Relaxed point defects in Zn2Sn2SbP3 (C2)

Each is one defect in a periodic cell, named by the atoms that it adds and removes. Nearby atoms may have rearranged, and its site needn't be the most stable one. Unless it was free, the lattice is the bulk crystal's, which may come from another functional.

One interstitial Cl atom (ClP18Sb6Sn12Zn12, charge -1), relaxed in r2SCAN+rVV10:
49
Lattice="3.886 -8.6753 5.1862 3.886 8.6753 5.1862 -5.1873 0 10.375" pbc="T T T"
P 1.225 -4.224 3.975
P 1.185 1.556 4.067
Zn -0.52 -0.007 4.472
Sb 3.723 -7.314 5.113
Sb 3.893 -1.603 5.247
Zn 1.739 -2.92 5.902
Zn 1.746 2.907 5.907
P 0.038 -1.348 6.359
Sn 4.467 -5.56 7.218
Sn 4.561 0.207 7.211
Sn 4.495 5.936 7.2
P 2.514 -4.054 7.81
P 2.638 1.713 7.753
P 2.584 7.49 7.759
Sn 0.605 -5.577 8.331
Sn 0.712 0.191 8.259
Sn 0.658 5.986 8.339
P -1.211 1.573 9.024
P -1.344 -4.208 9.178
P 5.079 -1.301 9.191
Zn 3.44 2.852 9.649
Zn 3.341 -2.849 9.664
Zn -3.057 -0.016 9.661
Sb 1.257 -7.323 10.338
Sb 1.246 -1.498 10.383
Sb 1.371 4.265 10.362
Zn -0.812 -2.959 11.126
Zn 5.589 -0.001 11.101
Zn -0.709 2.959 11.129
P 3.937 -4.177 11.549
P -2.554 -1.477 11.633
Cl -2.596 1.561 11.575
P 3.902 1.559 11.584
Sn 1.983 -5.585 12.336
Sn 1.953 0.2 12.436
Sn 1.946 5.999 12.417
P 0.038 -4.115 12.988
P 0.002 7.503 12.961
P 0.069 1.671 13.066
Sn -1.983 -5.557 13.498
Sn -1.96 0.157 13.621
Sn -1.978 6.066 13.56
P 2.563 -1.345 14.356
Zn 0.832 -2.885 14.853
Zn 0.841 2.904 14.868
Sb -1.328 4.234 15.516
Zn 3.062 -0.001 16.268
P 1.342 -4.096 16.816
P 1.345 1.569 16.753

One interstitial Cl atom (ClP18Sb6Sn12Zn12, charge +1), relaxed in r2SCAN+rVV10:
49
Lattice="3.886 -8.6753 5.1862 3.886 8.6753 5.1862 -5.1873 0 10.375" pbc="T T T"
P 1.234 1.537 3.93
P 1.27 -4.195 3.958
Zn -0.469 0.009 4.479
Sb 3.83 4.244 5.168
Sb 3.964 -1.506 5.293
Zn 1.735 2.86 5.848
Zn 1.834 -2.894 5.893
P 0.134 -1.32 6.331
Sn 4.453 -5.645 7.175
Sn 4.717 0.425 7.169
Sn 4.517 5.981 7.188
P 2.353 -4.312 7.698
P 2.641 1.74 7.731
P 2.583 7.458 7.839
Sn 0.424 -5.708 8.331
Sn 0.721 0.202 8.275
Sn 0.596 5.971 8.339
Cl 4.596 -2.559 8.453
P -1.406 -4.168 9.121
P -1.305 1.485 9.148
P 6.002 -0.531 9.223
Zn -3 -0.1 9.603
Zn 3.402 2.939 9.608
Zn 2.882 -3.404 9.799
Sb 1.211 -1.558 10.318
Sb 1.277 4.225 10.346
Sb 1.293 -7.343 10.359
Zn -0.828 2.826 11.038
Zn -0.874 -2.897 11.065
Zn 5.499 0.061 11.388
P 3.747 1.54 11.538
P -2.579 -1.343 11.585
P 3.873 -4.343 11.652
Sn 2.055 5.996 12.299
Sn 1.843 0.107 12.389
Sn 1.875 -5.652 12.454
P 0.137 7.482 12.84
P -0.045 1.662 12.922
P 0.028 -4.019 12.952
Sn -1.935 -5.483 13.409
Sn -1.744 5.97 13.459
Sn -1.951 0.159 13.565
P 2.521 -1.339 14.358
Zn 0.752 2.965 14.705
Zn 0.821 -2.907 14.874
Sb -1.28 -7.374 15.313
Zn 3.07 0.029 16.235
P 1.438 1.727 16.59
P 1.347 -4.313 16.71

One interstitial Cl atom (ClP18Sb6Sn12Zn12, atomic moments summing to 0.6 μB), relaxed in r2SCAN+rVV10:
49
Lattice="3.886 -8.6753 5.1862 3.886 8.6753 5.1862 -5.1873 0 10.375" pbc="T T T"
P 1.227 1.558 3.923
P 1.274 -4.211 3.964
Zn -0.468 0.012 4.457
Sb 3.803 4.279 5.132
Sb 3.939 -1.53 5.273
Zn 1.734 2.863 5.842
Zn 1.816 -2.921 5.918
P 0.143 -1.307 6.322
Sn 4.507 -5.585 7.149
Sn 4.711 0.391 7.138
Sn 4.504 5.962 7.191
P 2.331 -4.347 7.715
P 2.652 1.728 7.716
P 2.567 7.448 7.825
Sn 0.406 -5.739 8.31
Sn 0.722 0.208 8.277
Sn 0.595 5.961 8.347
Cl 4.522 -2.581 8.448
P -1.418 -4.19 9.114
P 6.084 -0.468 9.125
P -1.287 1.516 9.175
Zn -2.989 -0.057 9.631
Zn 3.414 2.908 9.606
Zn 2.859 -3.42 9.8
Sb 1.186 -1.568 10.32
Sb 1.295 -7.34 10.354
Sb 1.31 4.225 10.358
Zn -0.889 -2.92 11.066
Zn -0.808 2.866 11.064
Zn 5.536 0.036 11.317
P 3.747 1.487 11.525
P -2.59 -1.357 11.586
P 3.863 -4.347 11.657
Sn 2.071 6.008 12.311
Sn 1.831 0.097 12.392
Sn 1.872 -5.659 12.458
P -0.055 1.652 12.936
P 0.2 7.525 12.865
P 0.017 -4.036 12.959
Sn -1.931 -5.527 13.44
Sn -1.744 6.068 13.451
Sn -1.977 0.154 13.564
P 2.52 -1.342 14.366
Zn 0.719 2.972 14.722
Zn 0.825 -2.913 14.88
Sb -1.298 -7.384 15.386
Zn 3.08 0.03 16.251
P 1.434 1.724 16.584
P 1.4 -4.242 16.75
